Relaxed crystal structures

MnPO4·H2O (C2/c), relaxed in r2SCAN+U+rVV10:
{"group": "C2/c", "cell": {"a": 6.85, "b": 7.534, "c": 7.891, "beta": 120.8}, "sites": [["Mn", "4b", 0, 0.5, 0], ["P", "4e", 0, 0.1705, 0.25], ["O", "8f", 0.1896, 0.0537, 0.406], ["O", "8f", 0.1032, 0.2877, 0.1548], ["O", "4e", 0, 0.6507, 0.25], ["H", "8f", 0.1355, 0.7273, 0.2977]]}

MnPO4 (P21/c), relaxed in r2SCAN+U+rVV10:
{"group": "P2_1/n", "cell": {"a": 6.638, "b": 8.595, "c": 4.664, "beta": 86.29}, "sites": [["Mn", "2a", 0, 0, 0], ["Mn", "2b", 0.5, 0, 0], ["P", "4e", 0.2199, 0.1781, 0.4655], ["O", "4e", 0.2114, 0.1243, 0.781], ["O", "4e", 0.227, 0.3592, 0.4357], ["O", "4e", 0.0317, 0.1252, 0.3213], ["O", "4e", 0.4183, 0.1193, 0.3208]]}

CaMnO4H3 (P-1), relaxed in r2SCAN+U+rVV10:
{"group": "P-1", "cell": {"a": 3.394, "b": 5.629, "c": 5.083, "alpha": 60.91, "beta": 79.49, "gamma": 88.79}, "sites": [["Mn", "1a", 0, 0, 0], ["Ca", "1e", 0.5, 0.5, 0], ["O", "2i", 0.9456, 0.1738, 0.2465], ["O", "2i", 0.352, 0.7457, 0.2497], ["H", "1b", 0, 0, 0.5], ["H", "2i", 0.285, 0.7382, 0.4479]]}

MnPO4 (C2/c), relaxed in r2SCAN+U+rVV10:
{"group": "C2/c", "cell": {"a": 5.278, "b": 7.655, "c": 6.45, "beta": 95.2}, "sites": [["Mn", "4a", 0, 0, 0], ["P", "4e", 0, 0.3486, 0.25], ["O", "8f", 0.0026, 0.2411, 0.0518], ["O", "8f", 0.7597, 0.4674, 0.234]]}

MnPO4 (C2/c), relaxed in r2SCAN+U+rVV10:
{"group": "C2/c", "cell": {"a": 7.686, "b": 5.512, "c": 7.109, "beta": 97.47}, "sites": [["Mn", "4c", 0.25, 0.25, 0], ["P", "4e", 0, 0.0984, 0.25], ["O", "8f", 0.9766, 0.2546, 0.4241], ["O", "8f", 0.1703, 0.948, 0.2882]]}

MnH3P2O8 (P-1), relaxed in r2SCAN+U+rVV10:
{"group": "P-1", "cell": {"a": 4.659, "b": 8.049, "c": 4.927, "alpha": 114.02, "beta": 71.28, "gamma": 86.25}, "sites": [["Mn", "1a", 0, 0, 0], ["P", "2i", 0.3921, 0.2614, 0.1503], ["O", "2i", 0.3455, 0.0996, 0.8768], ["O", "2i", 0.7324, 0.2256, 0.1132], ["O", "2i", 0.1673, 0.2645, 0.4681], ["O", "2i", 0.3071, 0.4516, 0.1608], ["H", "1e", 0.5, 0.5, 0], ["H", "2i", 0.9997, 0.3802, 0.6175]]}

MnPO4 (Pnma), relaxed in r2SCAN+U+rVV10:
{"group": "Pnma", "cell": {"a": 9.597, "b": 5.894, "c": 4.762}, "sites": [["Mn", "4c", 0.284, 0.25, 0.9137], ["P", "4c", 0.0942, 0.25, 0.3888], ["O", "4c", 0.1197, 0.25, 0.7057], ["O", "4c", 0.4368, 0.25, 0.1585], ["O", "8d", 0.1642, 0.0458, 0.2405]]}

MnPO4 (P21/c), relaxed in r2SCAN+U+rVV10:
{"group": "P2_1/c", "cell": {"a": 4.664, "b": 8.595, "c": 7.862, "beta": 122.57}, "sites": [["Mn", "2a", 0, 0, 0], ["Mn", "2d", 0.5, 0, 0.5], ["P", "4e", 0.1853, 0.3219, 0.2198], ["O", "4e", 0.147, 0.6253, -0.0316], ["O", "4e", 0.2389, 0.3807, 0.4182], ["O", "4e", 0.1629, 0.1408, 0.227], ["O", "4e", 0.4922, 0.3758, 0.2112]]}

MnPO4 (P21/c), relaxed in r2SCAN+U+rVV10:
{"group": "P2_1/n", "cell": {"a": 5.875, "b": 7.082, "c": 7.942, "beta": 100.92}, "sites": [["Mn", "4e", 0.378, 0.8217, 0.0638], ["P", "4e", 0.5667, 0.4553, 0.2749], ["O", "4e", 0.4762, 0.6582, 0.2455], ["O", "4e", 0.8125, 0.4746, 0.3985], ["O", "4e", 0.602, 0.3612, 0.1128], ["O", "4e", 0.4162, 0.341, 0.3729]]}

MnPO4 (C2/c), relaxed in r2SCAN+U+rVV10:
{"group": "C2/c", "cell": {"a": 16.423, "b": 6.228, "c": 10.787, "beta": 127.5}, "sites": [["Mn", "4c", 0.25, 0.25, 0], ["Mn", "8f", 0.1151, 0.0018, 0.1221], ["P", "4e", 0, 0.8415, 0.25], ["P", "8f", 0.1753, 0.4988, 0.1683], ["O", "8f", 0.0033, 0.0127, 0.6352], ["O", "8f", 0.0993, 0.2872, 0.849], ["O", "8f", 0.1088, 0.3054, 0.1322], ["O", "8f", 0.1114, 0.3014, 0.594], ["O", "8f", 0.242, 0.0258, 0.149], ["O", "8f", 0.2498, 0.4679, 0.1237]]}
